Relaxed structures from a DFT study of Al(CH3CH(CH2)CH3)F2 adsorbed on Al/Co-terminated CoAl(110)

They can include metastable forms and reference structures, such as a clean host or a free molecule. Learned potentials proposed many of the starting structures, and made any amorphous part.

A slab (Al33C4Co32F2H9), relaxed in rev-vdW-DF2 with the first 32 atoms held:
80
Lattice="9.8332 0 0 -3.2777 9.2708 0 0 0 25" pbc="T T F"
Al 0 0 6
Co 2.458 0 6
Al 4.917 0 6
Co 7.375 0 6
Co -0.819 2.318 6
Al 1.639 2.318 6
Co 4.097 2.318 6
Al 6.555 2.318 6
Al -1.639 4.635 6
Co 0.819 4.635 6
Al 3.278 4.635 6
Co 5.736 4.635 6
Co -2.458 6.953 6
Al 0 6.953 6
Co 2.458 6.953 6
Al 4.917 6.953 6
Co 0.819 1.159 8.007
Al 3.278 1.159 8.007
Co 5.736 1.159 8.007
Al 8.194 1.159 8.007
Al 0 3.477 8.007
Co 2.458 3.477 8.007
Al 4.917 3.477 8.007
Co 7.375 3.477 8.007
Co -0.819 5.794 8.007
Al 1.639 5.794 8.007
Co 4.097 5.794 8.007
Al 6.555 5.794 8.007
Al -1.639 8.112 8.007
Co 0.819 8.112 8.007
Al 3.278 8.112 8.007
Co 5.736 8.112 8.007
Co 2.462 0.006 10.025
Al 4.912 0 10.01
Co -0.82 2.319 9.994
Al 1.637 2.306 10.009
Co 4.097 2.318 10.045
Al 6.554 2.322 10.014
Al -1.637 4.639 10.006
Co 0.821 4.634 9.985
Al 3.288 4.642 10.005
Co 5.732 4.63 10.027
Al -0.003 6.951 10.009
Co 2.457 6.953 9.995
Al 4.919 6.956 10.013
Co 7.372 6.955 9.998
Co 4.099 9.269 9.99
Al 6.553 9.267 10.009
Co 0.8 1.145 11.921
Co 5.728 1.156 11.908
Co 2.464 3.482 11.911
Co 7.393 3.493 11.926
Co -0.82 5.787 11.929
Co 4.096 5.809 11.924
Co 0.814 8.103 11.925
Co 5.73 8.122 11.94
Al 8.181 1.168 12.13
Al 0.03 3.48 12.136
Al 1.635 5.769 12.135
Al 6.561 5.808 12.137
Al -1.643 8.099 12.138
Al 3.27 8.117 12.127
Al 4.943 3.484 12.344
Al 3.267 1.141 12.357
Al 2.868 3.219 14.241
F 3.107 1.405 14.271
F 4.672 3.541 14.252
H 1.109 5.648 14.71
H 3.574 6.042 15.006
C 1.576 5.444 15.702
H 2.617 7.367 15.709
C 1.896 3.942 15.786
C 2.845 6.293 15.797
H 0.958 3.361 15.873
H 0.302 6.946 16.649
H 2.47 3.736 16.71
H -0.385 5.301 16.65
C 0.548 5.877 16.75
H 3.346 6.13 16.766
H 0.94 5.712 17.767

A slab (Al33C4Co32F2H9), relaxed in rev-vdW-DF2 with the first 32 atoms held:
80
Lattice="9.8332 0 0 -3.2777 9.2708 0 0 0 25" pbc="T T F"
Al 0 0 6
Co 2.458 0 6
Al 4.917 0 6
Co 7.375 0 6
Co -0.819 2.318 6
Al 1.639 2.318 6
Co 4.097 2.318 6
Al 6.555 2.318 6
Al -1.639 4.635 6
Co 0.819 4.635 6
Al 3.278 4.635 6
Co 5.736 4.635 6
Co -2.458 6.953 6
Al 0 6.953 6
Co 2.458 6.953 6
Al 4.917 6.953 6
Co 0.819 1.159 8.007
Al 3.278 1.159 8.007
Co 5.736 1.159 8.007
Al 8.194 1.159 8.007
Al 0 3.477 8.007
Co 2.458 3.477 8.007
Al 4.917 3.477 8.007
Co 7.375 3.477 8.007
Co -0.819 5.794 8.007
Al 1.639 5.794 8.007
Co 4.097 5.794 8.007
Al 6.555 5.794 8.007
Al -1.639 8.112 8.007
Co 0.819 8.112 8.007
Al 3.278 8.112 8.007
Co 5.736 8.112 8.007
Al 0.005 0.001 10.014
Co 2.457 0 10.002
Al 4.914 0.005 10.015
Co 7.378 0.004 9.977
Al 1.635 2.313 10.014
Co 4.089 2.32 9.995
Al 6.548 2.316 9.998
Co 9.014 2.313 9.996
Al -1.637 4.633 10.02
Co 0.827 4.628 9.986
Al 3.283 4.638 10.043
Co 5.732 4.654 10.04
Co 2.468 6.949 10.005
Al 4.917 6.947 10.036
Co 7.372 6.944 10.014
Al 0.002 6.956 9.995
Co 0.821 1.162 11.95
Co 5.738 1.182 11.931
Co 2.437 3.446 11.94
Co 7.366 3.428 11.915
Co -0.774 5.81 11.908
Co 0.816 8.091 11.929
Co 4.118 5.808 12.03
Co 5.724 8.098 11.954
Al 3.288 1.138 12.143
Al 8.195 1.123 12.145
Al -0.02 3.479 12.126
Al 4.906 3.465 12.12
Al 1.64 5.783 12.104
Al -1.656 8.109 12.133
Al 3.268 8.169 12.074
Al 6.653 5.758 12.303
F 3.926 6.238 14.148
F 6.54 5.907 14.192
Al 5.347 7.304 14.222
H 0.422 0.869 14.559
H -1.691 7.946 15.252
C 0.232 1.068 15.632
H 9.158 1.69 15.696
H 1.081 1.661 16.009
C 5.386 8.239 15.96
H 4.492 8.889 16.004
C -1.925 8.188 16.304
C 6.632 9.028 16.404
H 5.193 7.419 16.68
H -1.058 8.727 16.715
H -2.024 7.234 16.845
H 9.776 0.023 17.471

A slab (Al33C4Co32F2H9), relaxed in rev-vdW-DF2 with the first 32 atoms held:
80
Lattice="9.8332 0 0 -3.2777 9.2708 0 0 0 25" pbc="T T F"
Al 0 0 6
Co 2.458 0 6
Al 4.917 0 6
Co 7.375 0 6
Co -0.819 2.318 6
Al 1.639 2.318 6
Co 4.097 2.318 6
Al 6.555 2.318 6
Al -1.639 4.635 6
Co 0.819 4.635 6
Al 3.278 4.635 6
Co 5.736 4.635 6
Co -2.458 6.953 6
Al 0 6.953 6
Co 2.458 6.953 6
Al 4.917 6.953 6
Co 0.819 1.159 8.007
Al 3.278 1.159 8.007
Co 5.736 1.159 8.007
Al 8.194 1.159 8.007
Al 0 3.477 8.007
Co 2.458 3.477 8.007
Al 4.917 3.477 8.007
Co 7.375 3.477 8.007
Co -0.819 5.794 8.007
Al 1.639 5.794 8.007
Co 4.097 5.794 8.007
Al 6.555 5.794 8.007
Al -1.639 8.112 8.007
Co 0.819 8.112 8.007
Al 3.278 8.112 8.007
Co 5.736 8.112 8.007
Al 0.001 0 10.033
Co 2.455 0.001 9.993
Al 4.915 0.001 10.021
Co 7.379 0.001 10.008
Co -0.818 2.312 9.995
Al 1.635 2.312 9.999
Co 4.104 2.325 10.02
Al 6.552 2.32 10.013
Co 0.822 4.644 10.021
Al 3.27 4.626 10.011
Co 5.727 4.628 9.997
Al 8.192 4.63 10.018
Co 2.455 6.946 10
Co -2.458 6.956 10.004
Al 0.004 6.952 10.012
Al 4.932 6.975 9.987
Co 0.832 1.176 11.943
Co 5.736 1.189 11.944
Co 2.441 3.443 11.898
Co 7.344 3.458 11.933
Co -0.802 5.801 11.933
Co 4.113 5.823 11.869
Co 0.815 8.088 11.932
Co 5.728 8.097 11.979
Al 3.294 1.143 12.138
Al 8.197 1.158 12.13
Al -0.027 3.48 12.13
Al 6.548 5.761 12.098
Al -1.635 8.117 12.112
Al 3.252 8.102 12.116
Al 4.901 3.51 12.439
Al 1.657 5.788 12.395
H 5.752 7.882 14.075
Al 3.896 5.597 14.195
F 2.074 5.491 14.29
F 4.519 3.896 14.357
H 7.009 5.903 15.032
H -1.909 7.421 15.198
C 5.75 7.693 15.205
H 0.134 0.369 15.515
C 7.011 6.894 15.519
H 8.185 0.402 15.567
C 4.486 6.905 15.554
H 3.624 7.595 15.648
C 5.796 9.082 15.84
H 4.606 6.429 16.544
H 7.085 6.722 16.606
H 5.821 9 16.939

A slab (Al33C4Co32F2H9), relaxed in rev-vdW-DF2 with the first 32 atoms held:
80
Lattice="9.8332 0 0 -3.2777 9.2708 0 0 0 25" pbc="T T F"
Al 0 0 6
Co 2.458 0 6
Al 4.917 0 6
Co 7.375 0 6
Co -0.819 2.318 6
Al 1.639 2.318 6
Co 4.097 2.318 6
Al 6.555 2.318 6
Al -1.639 4.635 6
Co 0.819 4.635 6
Al 3.278 4.635 6
Co 5.736 4.635 6
Co -2.458 6.953 6
Al 0 6.953 6
Co 2.458 6.953 6
Al 4.917 6.953 6
Co 0.819 1.159 8.007
Al 3.278 1.159 8.007
Co 5.736 1.159 8.007
Al 8.194 1.159 8.007
Al 0 3.477 8.007
Co 2.458 3.477 8.007
Al 4.917 3.477 8.007
Co 7.375 3.477 8.007
Co -0.819 5.794 8.007
Al 1.639 5.794 8.007
Co 4.097 5.794 8.007
Al 6.555 5.794 8.007
Al -1.639 8.112 8.007
Co 0.819 8.112 8.007
Al 3.278 8.112 8.007
Co 5.736 8.112 8.007
Co 2.457 0.001 10.049
Al 4.915 0.004 10.01
Co 7.374 0 9.992
Co -0.817 2.318 9.984
Al 1.648 2.323 10.011
Co 4.093 2.312 10.025
Al 6.557 2.322 10.005
Co 0.819 4.635 9.994
Al 3.28 4.639 10.011
Co 5.733 4.638 9.997
Al 8.192 4.634 10.007
Al 4.914 6.95 10.011
Co -2.455 6.96 10.026
Al -0.005 6.952 10.01
Co 2.46 6.951 9.989
Al 6.555 9.261 10.012
Co 0.815 1.167 11.927
Co 5.752 1.172 11.92
Co 2.461 3.497 11.922
Co 7.379 3.474 11.927
Co -0.827 5.779 11.925
Co 4.089 5.801 11.94
Co 0.815 8.111 11.904
Co 5.714 8.101 11.923
Al 8.22 1.164 12.122
Al 0.003 3.455 12.139
Al 4.925 3.489 12.134
Al 1.628 5.8 12.13
Al 6.548 5.782 12.137
Al 3.264 8.119 12.127
Al 3.299 1.17 12.338
Al -1.648 8.093 12.347
F 3.045 1.215 14.229
F -1.787 8.335 14.239
Al 1.23 0.89 14.268
H 8.138 2.398 14.713
H 5.111 9.077 15.035
C 8.135 2.476 15.815
C 0.616 1.46 16.049
H 7.083 2.429 16.137
H 8.529 3.473 16.071
C 5.108 9.256 16.127
H 0.989 2.488 16.212
C 8.968 1.363 16.451
H 4.065 9.166 16.469
H 5.694 8.449 16.591
H 1.224 0.814 16.715
H 8.903 1.498 17.549

A slab (Al33C4Co32F2H9), relaxed in rev-vdW-DF2 with the first 32 atoms held:
80
Lattice="9.8332 0 0 -3.2777 9.2708 0 0 0 25" pbc="T T F"
Al 0 0 6
Co 2.458 0 6
Al 4.917 0 6
Co 7.375 0 6
Co -0.819 2.318 6
Al 1.639 2.318 6
Co 4.097 2.318 6
Al 6.555 2.318 6
Al -1.639 4.635 6
Co 0.819 4.635 6
Al 3.278 4.635 6
Co 5.736 4.635 6
Co -2.458 6.953 6
Al 0 6.953 6
Co 2.458 6.953 6
Al 4.917 6.953 6
Co 0.819 1.159 8.007
Al 3.278 1.159 8.007
Co 5.736 1.159 8.007
Al 8.194 1.159 8.007
Al 0 3.477 8.007
Co 2.458 3.477 8.007
Al 4.917 3.477 8.007
Co 7.375 3.477 8.007
Co -0.819 5.794 8.007
Al 1.639 5.794 8.007
Co 4.097 5.794 8.007
Al 6.555 5.794 8.007
Al -1.639 8.112 8.007
Co 0.819 8.112 8.007
Al 3.278 8.112 8.007
Co 5.736 8.112 8.007
Co 7.378 0.009 10.021
Al 1.654 2.34 9.987
Co 4.098 2.321 10.004
Al 6.56 2.317 10.012
Co 9.01 2.31 10
Al -1.64 4.636 10.021
Co 0.824 4.636 10.007
Al 3.278 4.636 10.033
Co 5.733 4.637 9.993
Co 2.46 6.948 9.995
Al 4.913 6.947 9.999
Co -2.452 6.96 10.019
Al -0.004 6.955 10.013
Co -0.829 9.264 9.996
Al 1.636 9.265 10.018
Al 6.548 9.261 10.011
Co 0.835 1.187 11.867
Co 5.754 1.166 11.934
Co 7.37 3.453 11.932
Co -0.819 5.825 11.944
Co 4.11 5.812 11.942
Co 0.788 8.094 11.934
Co 5.72 8.079 11.898
Co 2.45 3.462 11.98
Al 3.27 1.126 12.096
Al -0.027 3.467 12.113
Al 4.921 3.482 12.11
Al 1.641 5.794 12.128
Al 6.572 5.779 12.139
Al 3.252 8.116 12.13
Al 8.214 1.153 12.396
Al -1.654 8.147 12.44
H 2.461 3.266 14.04
Al 0.623 0.969 14.192
F 8.634 0.86 14.292
F -2.032 8.54 14.361
H 3.758 1.332 15.032
H 4.64 2.872 15.173
C 2.461 3.097 15.176
H 3.361 5.069 15.448
C 1.212 2.291 15.54
C 3.739 2.33 15.503
H 1.577 5.066 15.499
H 0.341 2.968 15.636
C 2.478 4.499 15.784
H 1.348 1.821 16.53
H 3.817 2.178 16.592
H 2.504 4.44 16.884
